Relaxed structures: Pm-3m RbMnF3(110) on F-43m AlAs(110)

1 cell of RbMnF3(110) on 2 of AlAs(110), with [1-10] along [001]; the film is strained by −4.6% and −4.6% in the plane and +3.7% along its normal. The learned potential PET-MAD placed the film on the substrate, for up to three pairs of terminations. DFT then relaxed up to 6 Å on each side of the interface, with the rest of the substrate held and the rest of the film rigid, and the same atoms of each slab alone.

The interface (18 Al, 18 As, 42 F, 14 Mn and 14 Rb atoms), relaxed in r2SCAN+rVV10:
106
Lattice="0 5.6672 0 -8.0146 0 0 0 0 51.84" pbc="T T F"
As -6.015 4.08 6.648
As -2.008 4.08 6.648
Al -4.011 5.238 7.327
Al -0.003 5.238 7.327
Al -6.01 2.849 8.77
Al -2.003 2.849 8.77
As -4.008 1.425 8.883
As -0.001 1.425 8.883
As -6.01 4.222 10.846
As -2.003 4.222 10.846
Al -8.013 5.653 10.886
Al -4.006 5.653 10.886
As -4.007 1.417 12.869
As 0 1.417 12.869
Al -6.011 2.834 12.869
Al -2.004 2.834 12.869
Al -4.007 0 14.872
Al 0 0 14.872
As -6.011 4.25 14.872
As -2.004 4.25 14.872
As -4.007 1.417 16.876
As 0 1.417 16.876
Al -6.011 2.834 16.876
Al -2.004 2.834 16.876
Al -8.005 0.002 18.872
Al -3.998 0.002 18.873
As -6.002 4.246 18.891
As -1.994 4.245 18.892
As -7.995 1.455 20.854
As -3.989 1.455 20.855
Al -5.992 2.87 20.94
Al -1.984 2.87 20.941
Al -8 5.536 22.685
Al -3.992 5.536 22.685
As -5.991 4.159 23.024
As -1.984 4.158 23.024
F -4.032 0.775 24.259
F -0.024 0.775 24.259
Rb -6.077 2.033 25.728
Rb -2.069 2.033 25.727
Mn -4.092 4.889 25.725
Mn -0.085 4.889 25.725
F -6.094 4.931 26.064
F -2.087 4.931 26.064
F -4.08 3.433 27.188
F -0.073 3.433 27.189
F -4.083 0.646 27.278
F -0.076 0.645 27.278
F -6.082 2.103 28.844
Mn -4.078 2.085 28.812
F -2.075 2.102 28.845
Mn -0.071 2.085 28.812
Rb -6.083 4.927 28.844
Rb -2.076 4.927 28.843
F -4.076 0.686 30.365
F -0.069 0.686 30.365
F -4.076 3.52 30.365
F -0.069 3.52 30.365
Rb -6.08 2.103 31.904
Rb -2.072 2.103 31.904
F -6.08 4.936 31.904
Mn -4.076 4.936 31.904
F -2.072 4.936 31.904
Mn -0.069 4.936 31.904
F -4.076 0.686 33.444
F -0.069 0.686 33.444
F -4.076 3.52 33.444
F -0.069 3.52 33.444
F -6.08 2.103 34.983
Mn -4.076 2.103 34.983
F -2.072 2.103 34.983
Mn -0.069 2.103 34.983
Rb -6.08 4.936 34.983
Rb -2.072 4.936 34.983
F -4.076 0.686 36.522
F -0.069 0.686 36.522
F -4.076 3.52 36.522
F -0.069 3.52 36.522
Rb -6.08 2.103 38.061
Rb -2.072 2.103 38.061
F -6.08 4.936 38.061
Mn -4.076 4.936 38.061
F -2.072 4.936 38.061
Mn -0.069 4.936 38.061
F -4.076 0.686 39.6
F -0.069 0.686 39.6
F -4.076 3.52 39.6
F -0.069 3.52 39.6
Rb -6.079 4.92 41.045
Rb -2.072 4.921 41.045
F -6.08 2.114 41.067
Mn -4.076 2.109 41.067
F -2.073 2.114 41.066
Mn -0.069 2.109 41.067
F -4.077 0.666 42.462
F -0.07 0.665 42.462
F -4.078 3.425 42.646
F -0.07 3.427 42.647
Mn -4.075 4.955 43.895
Mn -0.068 4.955 43.895
F -6.08 4.697 43.961
F -2.072 4.696 43.96
Rb -6.082 1.941 44.282
Rb -2.075 1.942 44.282
F -4.08 0.484 45.328
F -0.072 0.484 45.328

The strained slab of Pm-3m RbMnF3(110) alone (42 F, 14 Mn and 14 Rb atoms), relaxed in r2SCAN+rVV10:
70
Lattice="0 5.6672 0 -8.0146 0 0 0 0 34.56" pbc="T T F"
F -4.055 0.933 6.752
F -0.048 0.933 6.752
Rb -6.059 2.232 7.909
Rb -2.051 2.232 7.909
F -6.059 4.944 8.101
F -2.051 4.944 8.102
Mn -4.055 5.205 8.096
Mn -0.048 5.205 8.096
F -4.055 3.681 9.489
F -0.047 3.681 9.489
F -4.055 0.857 9.672
F -0.047 0.857 9.671
F -2.051 2.35 11.15
Mn -4.054 2.356 11.116
Mn -0.047 2.356 11.116
F -6.058 2.35 11.15
Rb -6.058 5.164 11.151
Rb -2.051 5.164 11.151
F -4.054 0.946 12.662
F -0.047 0.946 12.662
F -4.054 3.78 12.662
F -0.047 3.78 12.662
Rb -6.058 2.363 14.202
Rb -2.051 2.363 14.202
F -6.058 5.196 14.202
Mn -4.054 5.196 14.202
F -2.051 5.196 14.202
Mn -0.047 5.196 14.202
F -4.054 0.946 15.741
F -0.047 0.946 15.741
F -4.054 3.78 15.741
F -0.047 3.78 15.741
F -6.058 2.363 17.28
Mn -4.054 2.363 17.28
F -2.051 2.363 17.28
Mn -0.047 2.363 17.28
Rb -6.058 5.196 17.28
Rb -2.051 5.196 17.28
F -4.054 0.946 18.819
F -0.047 0.946 18.819
F -4.054 3.78 18.819
F -0.047 3.78 18.819
Rb -6.058 2.363 20.359
Rb -2.051 2.363 20.359
F -6.058 5.196 20.359
Mn -4.054 5.196 20.359
F -2.051 5.196 20.359
Mn -0.047 5.196 20.359
F -4.054 0.946 21.898
F -0.047 0.946 21.898
F -4.054 3.78 21.898
F -0.047 3.78 21.898
Rb -6.057 5.18 23.342
Rb -2.05 5.181 23.343
F -6.058 2.374 23.364
Mn -4.054 2.369 23.364
F -2.051 2.374 23.364
Mn -0.047 2.369 23.364
F -4.055 0.926 24.759
F -0.048 0.925 24.759
F -4.056 3.685 24.943
F -0.049 3.687 24.944
Mn -4.053 5.216 26.193
Mn -0.046 5.215 26.193
F -6.058 4.957 26.258
F -2.051 4.956 26.258
Rb -6.06 2.201 26.579
Rb -2.053 2.202 26.58
F -4.058 0.744 27.626
F -0.05 0.744 27.626
